Relaxed crystal structures

Fe7Os (Im-3m), relaxed in r2SCAN:
{"group": "Im-3m", "cell": {"a": 5.802}, "sites": [["Fe", "6b", 0, 0.5, 0.5], ["Fe", "8c", 0.25, 0.25, 0.25], ["Os", "2a", 0, 0, 0]]}
